Relaxed point defects in Pb8Zr5Ti3O24 (Pm)

Each is one defect in a periodic cell, named by the atoms that it adds and removes. Nearby atoms may have rearranged, and its site needn't be the most stable one. Unless it was free, the lattice is the bulk crystal's, which may come from another functional.

One interstitial Na atom (NaO48Pb16Ti6Zr10, charge +1), loosely relaxed in r2SCAN:
81
Lattice="8.1863 -8.0968 -0.0082 -8.1863 -8.0968 0.0082 -8.0481 0 -8.4191" pbc="T T T"
Pb -8.437 -14.189 -8.31
Pb -7.851 -10.274 -8.281
Pb -3.979 -10.343 -8.313
Pb -12.155 -10.176 -8.274
Pb -11.407 -6.119 -8.297
Pb -4.036 -6.109 -8.285
Pb -7.827 -2.066 -8.261
Pb -7.832 -6.093 -8.237
O -9.887 -10.151 -6.889
O -1.742 -10.141 -6.909
O -3.823 -12.1 -6.654
O 0.314 -8.242 -6.716
O -11.945 -8.141 -6.68
O -7.852 -8.131 -6.707
O -5.745 -2.109 -6.691
O -5.826 -14.098 -6.639
O -7.777 -12.03 -6.605
O -5.731 -10.189 -6.647
O -3.806 -7.977 -6.634
O -5.844 -5.997 -6.621
O -3.865 -4.075 -6.636
O -7.789 -3.991 -6.613
O -9.898 -6.082 -6.518
Ti -5.889 -12.223 -6.351
Zr -1.789 -8.169 -6.37
Zr -14.04 -8.066 -6.421
O -1.557 -6.072 -6.44
Zr -10.018 -12.124 -6.349
Zr -9.905 -8.184 -6.334
Zr -5.846 -8.146 -6.328
Zr -9.922 -4.008 -6.341
Ti -5.867 -4.042 -6.291
O -5.749 -12.194 -4.543
O -5.803 -3.931 -4.511
O -1.818 -11.84 -4.38
O -9.865 -8.366 -4.361
O -1.676 -8.326 -4.386
O 2.393 -8.008 -4.447
O -1.706 -3.754 -4.386
O -5.825 -8.073 -4.345
Pb -4.068 -10.422 -4.191
Pb -4.098 -14.287 -4.069
Pb -4.106 -1.997 -4.086
Pb -8.046 -10.219 -4.035
Pb 0.186 -10.117 -4.012
Pb -4.066 -6.201 -4.009
Pb 0.241 -6.128 -4.03
Pb -7.784 -6.135 -3.911
O -1.665 -14.174 -2.552
O -1.829 -6.064 -2.631
O 0.344 -12.141 -2.507
O 2.249 -10.029 -2.481
O 4.29 -8.133 -2.456
O -5.817 -5.879 -2.541
O 0.363 -4.192 -2.482
O -3.922 -12.084 -2.442
O -5.919 -10.212 -2.448
O -3.926 -8.093 -2.414
O -7.78 -7.991 -2.396
O 0.355 -7.943 -2.419
O 2.424 -6.073 -2.418
O -3.899 -3.824 -2.413
Zr -1.87 -12.155 -2.227
O -1.526 -10.122 -2.174
Ti -5.913 -8.372 -2.217
Zr -10.041 -8.116 -2.203
Zr -1.872 -8.127 -2.235
Zr -1.868 -4.041 -2.229
Ti -5.942 -3.948 -2.224
O -1.443 -2.027 -2.172
Ti -5.948 -12.243 -2.118
Ti 2.236 -8.104 -2.136
O 2.266 -11.981 -0.418
O -5.864 -8.287 -0.373
Na -5.969 -6.09 -0.419
O 2.281 -4.078 -0.352
O 2.315 -8.05 -0.325
O -1.815 -12.376 -0.194
O -1.804 -7.8 -0.226
O 6.312 -7.805 -0.209
O -1.811 -4.323 -0.209

One interstitial Na atom (NaO48Pb16Ti6Zr10, charge -1), loosely relaxed in r2SCAN:
81
Lattice="8.1863 -8.0968 -0.0082 -8.1863 -8.0968 0.0082 -8.0481 0 -8.4191" pbc="T T T"
Pb -8.441 -14.143 -8.417
Pb -7.902 -10.296 -8.387
Pb -3.989 -10.316 -8.318
Pb -12.192 -10.102 -8.275
Pb -11.366 -6.052 -8.286
Pb -7.824 -6.069 -8.248
Pb -4.056 -6.015 -8.236
O -9.914 -10.13 -6.907
O -1.738 -10.126 -6.914
O -3.734 -12.157 -6.725
O -11.916 -8.096 -6.746
O -3.766 -8.007 -6.729
O -3.824 -4.11 -6.651
O -7.796 -12.013 -6.596
O 0.328 -8.279 -6.574
O -7.841 -8.145 -6.62
O -1.606 -6.069 -6.56
O -5.775 -14.119 -6.534
Ti -5.905 -12.176 -6.543
O -5.614 -10.172 -6.545
O -9.839 -6.067 -6.521
O -5.765 -5.999 -6.529
O -7.743 -4.003 -6.543
O -5.588 -2.088 -6.487
Zr -14.03 -8.066 -6.444
Zr -5.827 -8.119 -6.396
Zr -1.778 -8.146 -6.357
Zr -9.991 -12.101 -6.348
Zr -9.894 -8.165 -6.342
Zr -9.866 -3.975 -6.344
Ti -5.869 -4.014 -6.28
O -5.685 -12.184 -4.58
O -1.773 -11.892 -4.374
O -1.731 -8.374 -4.385
O -9.958 -8.347 -4.366
O -5.725 -8.154 -4.362
O 2.488 -8.069 -4.401
O -5.746 -4.01 -4.412
O -1.736 -3.79 -4.388
Pb -4.263 -14.065 -4.209
Pb -4.243 -10.315 -4.241
Pb -4.201 -1.936 -4.118
Pb -7.962 -10.177 -3.975
Pb 0.212 -10.01 -3.989
Pb -4.13 -6.05 -3.989
Pb 0.337 -6.046 -3.986
Pb -7.809 -6.082 -3.89
O -1.765 -6.069 -2.649
O 0.35 -12.177 -2.484
O -7.82 -8.094 -2.501
O 0.36 -7.98 -2.508
O 0.357 -4.145 -2.498
O -1.598 -14.162 -2.433
O -3.931 -12.111 -2.394
O -5.948 -10.208 -2.409
O -5.886 -6.1 -2.448
O 2.328 -6.029 -2.429
Zr -1.895 -12.116 -2.276
O 2.245 -10.044 -2.314
Ti -5.902 -8.204 -2.266
Zr -10.097 -8.103 -2.264
O -3.903 -8.11 -2.288
O 4.271 -8.141 -2.326
O -3.902 -4.014 -2.328
Zr -1.872 -8.099 -2.244
Zr -1.848 -4.045 -2.246
Ti -5.943 -3.945 -2.243
O -1.495 -2.031 -2.165
Ti -5.916 -12.157 -2.076
O -1.468 -10.11 -2.138
Ti 2.275 -8.085 -2.142
O -5.979 -8.295 -0.281
O 2.263 -8.004 -0.267
Na -5.93 -6.08 -0.327
O 2.31 -4.066 -0.28
O -1.734 -12.297 -0.22
O 2.229 -11.996 -0.248
O 6.55 -7.973 -0.237
O -1.697 -7.763 -0.233
O -1.701 -4.345 -0.22
Pb 0.108 -1.797 -0.011

One interstitial Na atom (NaO48Pb16Ti6Zr10, atomic moments summing to 0.9 μB), loosely relaxed in r2SCAN:
81
Lattice="8.1863 -8.0968 -0.0082 -8.1863 -8.0968 0.0082 -8.0481 0 -8.4191" pbc="T T T"
Pb -8.44 -14.164 -8.415
Pb -7.918 -10.282 -8.36
Pb -7.982 -1.871 -8.377
Pb -3.974 -10.319 -8.293
Pb -12.152 -10.142 -8.258
Pb -11.353 -6.065 -8.293
Pb -7.83 -6.054 -8.236
Pb -4.022 -5.999 -8.225
O -9.913 -10.138 -6.897
O -1.738 -10.128 -6.896
O -3.752 -12.141 -6.697
O -11.932 -8.131 -6.738
O -3.777 -7.975 -6.703
O -5.795 -14.117 -6.553
O -7.784 -11.999 -6.582
O -5.63 -10.151 -6.558
O 0.332 -8.283 -6.604
O -7.843 -8.151 -6.638
O -5.801 -5.976 -6.607
O -3.835 -4.101 -6.645
O -7.752 -3.992 -6.559
O -5.645 -2.114 -6.58
Ti -5.911 -12.172 -6.525
O -9.859 -6.072 -6.521
O -1.583 -6.069 -6.535
Zr -14.033 -8.071 -6.424
Zr -5.833 -8.106 -6.357
Zr -1.781 -8.137 -6.355
Zr -9.992 -12.115 -6.345
Zr -9.899 -8.166 -6.346
Zr -9.882 -3.99 -6.333
Ti -5.878 -4.011 -6.258
O -5.685 -12.174 -4.601
O -1.751 -11.901 -4.364
O -9.942 -8.355 -4.363
O -1.7 -8.341 -4.375
O -5.746 -8.131 -4.365
O 2.468 -8.077 -4.429
O -5.782 -4.003 -4.448
O -1.712 -3.794 -4.383
Pb -4.232 -14.072 -4.212
Pb -4.209 -10.321 -4.249
Pb -4.189 -1.902 -4.085
Pb -7.978 -10.17 -3.991
Pb 0.222 -10.027 -3.961
Pb -4.102 -6.108 -3.961
Pb 0.303 -6.066 -3.988
Pb -7.798 -6.082 -3.89
O -1.749 -6.064 -2.62
O 0.357 -12.17 -2.457
O -5.886 -10.193 -2.473
O -7.797 -8.103 -2.478
O 0.376 -7.967 -2.467
O -5.877 -6.131 -2.476
O 2.367 -6.032 -2.479
O 0.38 -4.139 -2.49
O -1.583 -14.167 -2.427
O -3.926 -12.114 -2.425
O 2.273 -9.999 -2.361
O 4.264 -8.133 -2.353
Zr -1.894 -12.123 -2.258
Zr -10.099 -8.102 -2.251
O -3.909 -8.089 -2.339
O -3.909 -4.009 -2.348
Ti -5.918 -8.249 -2.217
Zr -1.875 -8.104 -2.231
Zr -1.861 -4.038 -2.249
Ti -5.938 -3.937 -2.202
O -1.488 -2.027 -2.163
Ti -5.928 -12.17 -2.103
O -1.466 -10.113 -2.131
Ti 2.265 -8.071 -2.105
O -5.951 -8.278 -0.345
O 2.247 -7.983 -0.288
Na -5.93 -6.061 -0.342
O 2.29 -4.08 -0.335
O -1.753 -12.303 -0.206
O 2.245 -11.98 -0.206
O 6.509 -7.966 -0.229
O -1.718 -7.793 -0.223
O -1.711 -4.315 -0.217

One interstitial Na atom (NaO48Pb16Ti6Zr10, charge +1), loosely relaxed in HSE06:
81
Lattice="8.1863 -8.0968 -0.0082 -8.1863 -8.0968 0.0082 -8.0481 0 -8.4191" pbc="T T T"
Pb -8.471 -14.198 -8.338
Pb -7.866 -10.282 -8.26
Pb -3.975 -10.349 -8.276
Pb -11.385 -6.12 -8.291
Pb -12.149 -10.173 -8.242
Pb -7.85 -6.095 -8.221
Pb -4.027 -6.1 -8.244
Pb -7.859 -2.056 -8.24
O -9.872 -10.15 -6.868
O -1.725 -10.145 -6.877
O -3.818 -12.083 -6.653
O -5.735 -10.186 -6.659
O -11.946 -8.164 -6.682
O 0.319 -8.243 -6.713
O -7.847 -8.124 -6.708
O -5.752 -2.112 -6.705
O -5.812 -14.094 -6.626
O -7.765 -12.032 -6.617
O -3.806 -7.986 -6.64
O -5.837 -5.997 -6.64
O -3.855 -4.066 -6.643
O -7.788 -3.998 -6.628
O -9.905 -6.084 -6.523
O -1.586 -6.073 -6.479
Zr -1.786 -8.162 -6.367
Zr -14.04 -8.065 -6.422
Ti -5.897 -12.225 -6.336
Zr -10.013 -12.13 -6.35
Zr -9.904 -8.178 -6.336
Zr -5.845 -8.146 -6.329
Zr -9.922 -4.017 -6.337
Ti -5.877 -4.039 -6.294
O -5.754 -12.176 -4.556
O 2.409 -8.015 -4.463
O -5.811 -3.923 -4.54
O -1.802 -11.867 -4.381
O -9.861 -8.341 -4.366
O -1.675 -8.292 -4.387
O -5.809 -8.066 -4.357
O -1.679 -3.789 -4.393
Pb -4.087 -10.428 -4.176
Pb -4.118 -14.3 -4.061
Pb -4.131 -1.988 -4.079
Pb -8.054 -10.227 -4.014
Pb 0.18 -10.116 -3.986
Pb -4.094 -6.205 -3.985
Pb 0.233 -6.126 -3.987
Pb -7.779 -6.137 -3.881
O -1.821 -6.065 -2.61
O -1.646 -14.175 -2.516
O -3.92 -12.089 -2.453
O 0.352 -12.117 -2.505
O -5.908 -10.216 -2.454
O 2.259 -10.023 -2.5
O 4.291 -8.126 -2.464
O -5.824 -5.857 -2.547
O 0.372 -4.184 -2.476
O -3.927 -8.091 -2.417
O -7.764 -8.008 -2.407
O 0.364 -7.951 -2.42
O 2.411 -6.073 -2.442
O -3.899 -3.831 -2.441
Zr -1.868 -12.152 -2.234
O -1.543 -10.121 -2.196
Ti -5.914 -8.396 -2.208
Zr -10.047 -8.121 -2.214
Zr -1.876 -8.127 -2.239
Zr -1.872 -4.039 -2.237
Ti -5.942 -3.93 -2.22
O -1.457 -2.029 -2.202
Ti -5.95 -12.25 -2.107
Ti 2.232 -8.103 -2.124
O 2.282 -11.969 -0.445
O -5.866 -8.29 -0.385
Na -5.961 -6.082 -0.416
O 2.289 -4.099 -0.366
O 2.306 -8.038 -0.339
O -1.798 -12.353 -0.2
O -1.807 -7.801 -0.232
O 6.332 -7.844 -0.219
O -1.827 -4.312 -0.218

One interstitial Na atom (NaO48Pb16Ti6Zr10, atomic moments summing to 0.9 μB), loosely relaxed in HSE06:
81
Lattice="8.1863 -8.0968 -0.0082 -8.1863 -8.0968 0.0082 -8.0481 0 -8.4191" pbc="T T T"
Pb -8.454 -14.175 -8.344
Pb -3.958 -10.365 -8.287
Pb -7.874 -10.289 -8.259
Pb -12.26 -10.009 -8.327
Pb -11.369 -6.094 -8.294
Pb -7.831 -1.969 -8.264
Pb -7.83 -6.03 -8.21
Pb -4.024 -6.028 -8.239
O -9.836 -10.152 -6.851
O -1.743 -10.137 -6.88
O -3.809 -12.108 -6.682
O -5.715 -10.192 -6.687
O -7.845 -8.134 -6.719
O -3.8 -7.967 -6.666
O -5.854 -6.005 -6.669
O -5.813 -14.093 -6.604
O -7.749 -12.037 -6.637
O 0.31 -8.278 -6.646
O -11.933 -8.175 -6.645
O -3.855 -4.149 -6.6
O -7.788 -4.008 -6.637
O -5.723 -2.138 -6.628
Zr -14.045 -8.051 -6.456
O -9.882 -6.077 -6.533
O -1.564 -6.07 -6.488
Zr -10.029 -12.119 -6.357
Zr -1.793 -8.151 -6.365
Zr -5.84 -8.141 -6.383
Ti -5.887 -12.216 -6.345
Zr -9.896 -8.181 -6.342
Zr -9.921 -3.998 -6.335
Ti -5.869 -4.034 -6.289
O -5.762 -12.177 -4.57
O -5.825 -3.98 -4.527
O -1.749 -11.908 -4.38
O -9.865 -8.331 -4.368
O -1.7 -8.302 -4.388
O -5.789 -8.11 -4.413
O 2.439 -8.049 -4.45
O -1.654 -3.81 -4.398
Pb -4.14 -14.283 -4.059
Pb -4.175 -10.334 -4.098
Pb -4.175 -1.923 -4.11
Pb -8.02 -10.2 -3.977
Pb 0.188 -10.103 -3.985
Pb -4.08 -6.169 -4.005
Pb 0.269 -6.1 -3.977
Pb -7.836 -6.1 -3.894
O -1.814 -6.069 -2.616
O -1.66 -14.167 -2.511
O 0.359 -12.152 -2.501
O 2.263 -10.052 -2.505
O 4.287 -8.137 -2.456
O 2.391 -6.084 -2.459
O -5.833 -5.927 -2.542
O 0.361 -4.201 -2.459
O -3.904 -3.897 -2.461
O -3.919 -12.125 -2.445
O -5.9 -10.281 -2.446
O -3.906 -8.115 -2.401
O -7.831 -8.001 -2.413
O 0.363 -7.976 -2.443
Ti -5.927 -8.225 -2.294
Zr -1.879 -4.039 -2.256
Zr -1.892 -12.145 -2.241
O -1.53 -10.126 -2.206
Zr -10.042 -8.116 -2.212
Zr -1.859 -8.121 -2.236
Ti -5.934 -3.951 -2.23
O -1.46 -2.034 -2.201
Ti -5.955 -12.181 -2.092
Ti 2.242 -8.086 -2.133
O 2.295 -12.001 -0.458
O 2.299 -8.049 -0.351
Na -5.955 -6.121 -0.4
O 2.284 -4.093 -0.338
O -1.782 -12.355 -0.202
O -5.892 -8.34 -0.208
O 6.382 -7.866 -0.218
O -1.815 -7.82 -0.229
O -1.827 -4.315 -0.23

One interstitial Na atom (NaO48Pb16Ti6Zr10, charge -1), relaxed in HSE06:
81
Lattice="8.1863 -8.0968 -0.0082 -8.1863 -8.0968 0.0082 -8.0481 0 -8.4191" pbc="T T T"
Pb -7.925 -10.348 -8.373
Pb -7.976 -1.809 -8.389
Pb -4.004 -10.385 -8.302
Pb -11.338 -6.043 -8.296
Pb -12.193 -10.084 -8.246
Pb -7.829 -6.091 -8.225
Pb -4.029 -6.008 -8.189
O -9.889 -10.134 -6.869
O -1.702 -10.118 -6.86
O -3.713 -12.13 -6.715
O -11.922 -8.146 -6.731
O -3.767 -7.963 -6.669
Ti -5.926 -12.175 -6.583
O -7.792 -12.014 -6.597
O -5.633 -10.149 -6.567
O 0.331 -8.246 -6.634
O -7.845 -8.106 -6.633
O -1.607 -6.064 -6.583
O -5.776 -5.991 -6.578
O -3.826 -4.106 -6.644
O -7.744 -4.02 -6.553
O -5.777 -14.121 -6.54
O -9.856 -6.072 -6.535
O -5.632 -2.102 -6.543
Zr -14.035 -8.068 -6.445
Zr -5.832 -8.116 -6.381
Zr -1.777 -8.134 -6.35
Zr -9.995 -12.11 -6.34
Zr -9.891 -8.165 -6.342
Zr -9.855 -3.984 -6.338
Ti -5.882 -4.019 -6.251
O -5.665 -12.164 -4.624
O -1.73 -11.96 -4.369
O -9.943 -8.303 -4.365
O -1.671 -8.294 -4.379
O -5.75 -8.148 -4.378
O 2.468 -8.106 -4.439
O -5.782 -4.025 -4.446
O -1.727 -3.844 -4.387
Pb -4.255 -10.342 -4.264
Pb -4.278 -14.033 -4.236
Pb -4.232 -1.876 -4.093
Pb -4.12 -6.095 -3.964
Pb 0.321 -6.066 -3.954
Pb -7.95 -10.174 -3.95
Pb 0.231 -10.023 -3.924
Pb -7.831 -6.068 -3.867
O -1.75 -6.067 -2.6
O -5.888 -10.216 -2.493
O -7.806 -8.122 -2.479
O 0.377 -7.967 -2.463
O 2.348 -6.005 -2.51
O 0.37 -4.119 -2.493
O -1.576 -14.169 -2.393
O 0.353 -12.171 -2.446
O -3.924 -12.123 -2.416
O 4.261 -8.125 -2.355
O -5.883 -6.173 -2.447
Zr -1.901 -12.12 -2.272
O 2.271 -9.979 -2.29
Ti -5.911 -8.184 -2.258
Zr -10.115 -8.106 -2.264
O -3.894 -8.082 -2.343
Ti -5.922 -3.969 -2.269
O -3.902 -4.036 -2.333
Zr -1.854 -4.037 -2.257
O -1.479 -10.111 -2.177
Zr -1.872 -8.1 -2.242
O -1.52 -2.024 -2.194
Ti -5.929 -12.161 -2.081
Ti 2.27 -8.1 -2.088
O -5.941 -8.297 -0.32
O 2.264 -7.952 -0.266
Na -5.934 -6.07 -0.329
O 2.294 -4.08 -0.335
O -1.723 -12.267 -0.219
O 2.243 -12.002 -0.164
O 6.52 -7.988 -0.241
O -1.726 -7.789 -0.231
O -1.718 -4.315 -0.227
Pb -0.417 -14.161 -0.018

One interstitial Cl atom (ClO48Pb16Ti6Zr10, charge -1), loosely relaxed in r2SCAN:
81
Lattice="8.1863 -8.0968 -0.0082 -8.1863 -8.0968 0.0082 -8.0481 0 -8.4191" pbc="T T T"
Pb -8.017 -14.224 -8.35
Pb -3.907 -10.262 -8.275
Pb -12.093 -6.041 -8.299
Pb -3.918 -6.038 -8.25
Pb -12.043 -10.233 -8.227
O -1.777 -6.057 -7.112
O -3.79 -12.141 -6.771
O -1.699 -10.102 -6.768
O -11.952 -8.056 -6.817
O -9.892 -6.065 -6.787
O -5.697 -14.089 -6.678
O -9.927 -10.138 -6.746
O -3.777 -8.031 -6.734
O -3.788 -4.059 -6.678
O -5.669 -10.21 -6.618
O -7.885 -8.098 -6.564
O -5.736 -5.992 -6.586
O -5.675 -2.078 -6.59
Zr -5.9 -8.142 -6.468
O -7.789 -3.995 -6.547
Zr -9.918 -12.171 -6.351
O -7.778 -12.232 -6.443
Ti -5.868 -12.159 -6.366
Zr -14.02 -8.115 -6.421
Zr -9.941 -8.118 -6.38
Zr -1.759 -8.088 -6.358
O 0.327 -7.907 -6.44
Zr -9.94 -4.036 -6.406
Ti -5.96 -4.039 -6.421
O -5.658 -12.16 -4.569
O -5.777 -4.002 -4.57
Cl -1.773 -6.111 -4.485
O -1.703 -12.014 -4.39
O -1.844 -8.784 -4.384
O -9.956 -8.114 -4.364
O -5.786 -8.119 -4.436
O 2.584 -7.969 -4.418
O -1.831 -3.414 -4.375
Pb -4.547 -6.071 -4.252
Pb -4.093 -2.241 -4.185
Pb 0.1 -10.185 -4.097
Pb -4.124 -10.084 -4.113
Pb 0.944 -6.059 -4.137
Pb -7.989 -10.162 -4.021
Pb -3.929 -14.312 -3.947
Pb -7.988 -6.107 -3.908
O 0.428 -7.914 -2.551
O 0.376 -12.211 -2.45
O 0.411 -4.136 -2.538
O -1.694 -14.151 -2.372
O -5.945 -10.098 -2.369
O 2.279 -10.108 -2.384
O -3.903 -8.162 -2.365
O -7.81 -7.984 -2.449
O -5.878 -6.029 -2.364
O 2.53 -5.955 -2.36
O -3.908 -3.953 -2.414
O -3.897 -11.939 -2.301
Zr -1.859 -8.051 -2.323
O 4.298 -8.1 -2.297
Zr -1.846 -4.102 -2.296
Zr -1.867 -12.091 -2.182
O -1.364 -10.099 -2.198
Zr -10.042 -8.144 -2.156
O -1.398 -2.028 -2.203
Ti -5.935 -8.172 -2.095
Ti 2.271 -8.242 -2.126
Ti -5.958 -4.062 -2.067
Ti -5.901 -12.117 -2.026
O -1.775 -6.068 -1.769
O 2.302 -12.114 -0.306
O -1.559 -8.22 -0.267
O -5.957 -8.094 -0.294
O 2.22 -8.134 -0.314
O 2.261 -3.992 -0.253
O -1.658 -12.035 -0.187
O 6.635 -8.154 -0.194
O -1.647 -3.894 -0.245
Pb -0.099 -10.102 -0.052
Pb -0.099 -6.174 -0.073
Pb -0.098 -2.091 -0.055

One interstitial Cl atom (ClO48Pb16Ti6Zr10, charge +1), loosely relaxed in r2SCAN:
81
Lattice="8.1863 -8.0968 -0.0082 -8.1863 -8.0968 0.0082 -8.0481 0 -8.4191" pbc="T T T"
Pb -7.995 -10.09 -8.35
Pb -12.133 -6.018 -8.3
Pb -4.017 -6.023 -8.296
Pb -7.943 -2.124 -8.341
Pb -8.04 -14.161 -8.223
Pb -12.092 -10.251 -8.208
Pb -3.884 -10.109 -8.181
O -10.105 -6.08 -7.096
O -10.003 -10.151 -6.835
O -1.8 -10.126 -6.818
O -11.931 -8.1 -6.786
O -5.866 -5.981 -6.797
O -5.769 -14.098 -6.715
O -3.764 -12.155 -6.742
O -7.825 -8.521 -6.568
O 0.372 -8.288 -6.632
O -3.776 -7.897 -6.629
O -3.796 -4.24 -6.634
O -7.717 -3.724 -6.573
O -7.706 -11.976 -6.542
O -5.507 -2.143 -6.465
Zr -9.953 -12.152 -6.375
Ti -5.857 -12.111 -6.389
O -5.509 -10.133 -6.433
Zr -14.009 -8.122 -6.439
Zr -9.916 -8.109 -6.418
Zr -1.737 -8.104 -6.388
O -1.346 -6.067 -6.41
Zr -9.907 -4.062 -6.413
Zr -5.884 -8.023 -6.331
Ti -5.893 -4.094 -6.285
Cl -8.503 -6.089 -5.363
O -5.622 -12.238 -4.563
O -5.804 -4.334 -4.481
O -1.867 -11.809 -4.416
O -10.073 -8.473 -4.409
O -1.624 -8.297 -4.377
O 2.549 -8.022 -4.448
O -1.661 -3.809 -4.378
Pb -3.962 -10.429 -4.264
O -5.825 -7.71 -4.319
Pb -3.989 -1.804 -4.168
Pb -4.132 -14.198 -4.094
Pb -8.064 -10.115 -4.119
Pb 0.177 -10.136 -4.071
Pb 0.297 -6.092 -4.024
Pb -4.078 -6.046 -4.006
Pb -7.426 -6.085 -3.246
O -1.453 -14.17 -2.534
O -5.83 -10.182 -2.486
O 0.438 -8.012 -2.482
O 0.432 -4.127 -2.513
O -3.873 -12.151 -2.391
O 0.473 -12.187 -2.407
O 2.325 -10.064 -2.431
O 4.311 -8.106 -2.357
O -7.716 -8.038 -2.364
O -1.588 -6.068 -2.398
O 2.413 -6.068 -2.404
O -3.864 -8.141 -2.345
O -3.862 -3.927 -2.303
Zr -1.851 -12.169 -2.204
O -1.441 -10.167 -2.242
Zr -1.831 -8.151 -2.246
Zr -10.04 -8.077 -2.166
Zr -1.818 -3.991 -2.24
O -1.428 -1.98 -2.219
Ti -5.911 -12.183 -2.117
Ti -5.756 -8.386 -2.091
Ti 2.277 -8.081 -2.097
O -5.632 -5.964 -2.134
Ti 2.411 -11.894 -1.992
O 2.297 -3.982 -0.352
O -5.837 -8.344 -0.292
O -1.495 -8.118 -0.256
O 2.266 -8.128 -0.288
O -1.703 -12.365 -0.183
O 2.341 -11.899 -0.22
O 6.459 -7.854 -0.189
Pb -0.071 -6.07 -0.208
O -1.505 -4.035 -0.242

One interstitial Cl atom (ClO48Pb16Ti6Zr10, atomic moments summing to 0.9 μB), loosely relaxed in r2SCAN:
81
Lattice="8.1863 -8.0968 -0.0082 -8.1863 -8.0968 0.0082 -8.0481 0 -8.4191" pbc="T T T"
Pb -8.051 -14.19 -8.359
Pb -12.084 -6.037 -8.312
Pb -3.929 -6.035 -8.254
Pb -3.915 -10.257 -8.248
Pb -12.047 -10.203 -8.212
O -1.83 -6.061 -7.103
O -3.799 -12.163 -6.766
O -9.931 -10.139 -6.757
O -1.705 -10.108 -6.762
O -11.964 -8.053 -6.807
O -3.788 -8.069 -6.757
O -9.896 -6.068 -6.785
O -5.741 -14.093 -6.743
O -3.798 -4.048 -6.7
O -5.689 -10.23 -6.581
O -5.712 -5.998 -6.571
O -5.69 -2.073 -6.564
Zr -14.048 -8.096 -6.452
O -7.884 -8.089 -6.533
Zr -5.901 -8.142 -6.463
O -7.781 -4.014 -6.511
Zr -9.931 -12.166 -6.354
O -7.793 -12.237 -6.444
Ti -5.892 -12.19 -6.389
Zr -9.945 -8.119 -6.378
Zr -1.769 -8.089 -6.365
O 0.307 -7.928 -6.441
Zr -9.941 -4.04 -6.407
Ti -5.95 -4.038 -6.407
O -5.676 -12.303 -4.569
O -5.728 -4.041 -4.554
Cl -1.586 -6.086 -4.496
O -1.713 -12.005 -4.387
O -1.926 -8.762 -4.38
O -9.963 -8.15 -4.362
O -5.727 -8.087 -4.427
O 2.542 -7.854 -4.429
O -1.909 -3.411 -4.377
Pb -4.459 -6.067 -4.243
Pb -4.065 -2.238 -4.193
Pb 0.087 -10.187 -4.115
Pb -4.086 -10.025 -4.125
Pb -3.891 -14.255 -3.964
Pb -8.009 -10.15 -4.035
Pb 1.023 -6.054 -4.006
Pb -7.966 -6.101 -3.93
O 0.424 -7.833 -2.57
O 0.407 -4.222 -2.587
O 0.384 -12.235 -2.478
O -7.804 -7.978 -2.47
O -1.704 -14.156 -2.38
O -5.993 -10.12 -2.384
O 2.225 -10.094 -2.4
O -5.823 -6.04 -2.396
O -3.913 -3.904 -2.391
O -3.899 -11.939 -2.283
O -3.907 -8.233 -2.343
Zr -1.863 -8.056 -2.3
O 4.285 -8.146 -2.303
O 2.562 -5.962 -2.346
Zr -1.854 -4.095 -2.287
Zr -1.856 -12.091 -2.184
O -1.33 -10.1 -2.202
Zr -10.044 -8.145 -2.162
O -1.353 -2.033 -2.203
Ti -5.942 -8.16 -2.103
Ti 2.302 -8.246 -2.111
Ti -5.955 -4.05 -2.079
Ti -5.873 -12.064 -2.016
O -1.871 -6.069 -1.771
O 2.275 -12.108 -0.317
O -1.544 -8.217 -0.261
O 2.201 -8.151 -0.31
O -5.971 -8.107 -0.304
O 2.237 -3.974 -0.255
O -1.626 -12.055 -0.192
O 6.621 -8.158 -0.199
O -1.615 -3.907 -0.241
Pb -0.118 -6.155 -0.074
Pb -0.08 -10.11 -0.039
Pb -0.088 -2.074 -0.038

One interstitial Cl atom (ClO48Pb16Ti6Zr10, charge +1), loosely relaxed in HSE06:
81
Lattice="8.1863 -8.0968 -0.0082 -8.1863 -8.0968 0.0082 -8.0481 0 -8.4191" pbc="T T T"
Pb -8.029 -10.05 -8.352
Pb -12.075 -6.004 -8.278
Pb -7.975 -2.136 -8.333
Pb -8.105 -14.169 -8.201
Pb -12.051 -10.222 -8.182
Pb -4 -6.017 -8.238
Pb -3.857 -10.151 -8.131
O -10.077 -6.08 -7.02
O -9.954 -10.137 -6.806
O -1.75 -10.14 -6.784
O -11.911 -8.113 -6.788
O -5.718 -14.092 -6.723
O -3.733 -12.133 -6.74
O -5.754 -5.984 -6.723
O -3.776 -4.165 -6.665
O -7.704 -12.042 -6.56
O -7.823 -8.455 -6.626
O 0.369 -8.215 -6.65
O -3.775 -7.969 -6.634
O -7.715 -3.759 -6.617
O -5.549 -10.148 -6.464
Zr -14.009 -8.112 -6.501
O -1.442 -6.065 -6.484
O -5.541 -2.122 -6.535
Zr -9.946 -12.136 -6.369
Ti -5.876 -12.125 -6.411
Zr -9.899 -8.094 -6.378
Zr -1.74 -8.117 -6.382
Zr -9.869 -4.078 -6.376
Zr -5.874 -8.041 -6.311
Ti -5.877 -4.066 -6.302
Cl -8.347 -6.082 -5.284
O -5.622 -12.229 -4.602
O 2.568 -8.042 -4.507
O -5.745 -4.206 -4.533
O -1.861 -11.859 -4.397
O -10.062 -8.416 -4.39
O -1.603 -8.257 -4.378
O -1.629 -3.852 -4.377
Pb -3.999 -10.471 -4.285
O -5.795 -7.784 -4.316
Pb -4.072 -1.791 -4.186
Pb -4.182 -14.222 -4.124
Pb -8.071 -10.153 -4.058
Pb -4.176 -6.038 -4.061
Pb 0.194 -10.113 -4.026
Pb 0.296 -6.095 -3.984
Pb -7.541 -6.097 -3.109
O -1.469 -14.176 -2.466
O -5.824 -10.191 -2.475
O 0.446 -8.029 -2.48
O 0.44 -4.109 -2.503
O 0.466 -12.184 -2.423
O -3.88 -12.142 -2.407
O 2.32 -10.062 -2.429
O -7.72 -8.052 -2.364
O 4.294 -8.115 -2.373
O -1.553 -6.067 -2.368
O 2.395 -6.073 -2.447
O -1.456 -10.156 -2.267
O -3.87 -8.142 -2.346
Zr -1.855 -8.14 -2.264
O -3.871 -3.923 -2.292
Zr -1.875 -12.145 -2.194
Zr -10.073 -8.11 -2.157
O -5.667 -5.926 -2.23
Zr -1.841 -4.004 -2.246
O -1.442 -1.995 -2.245
Ti -5.911 -12.196 -2.097
Ti -5.734 -8.41 -2.108
Ti 2.272 -8.081 -2.068
Ti 2.425 -11.892 -1.985
O 2.314 -4.035 -0.363
O -5.82 -8.316 -0.324
O -1.525 -8.108 -0.276
O 2.265 -8.09 -0.3
O -1.535 -4.048 -0.251
O -1.7 -12.318 -0.19
O 2.355 -11.914 -0.238
O 6.455 -7.91 -0.196
Pb -0.125 -6.093 -0.195
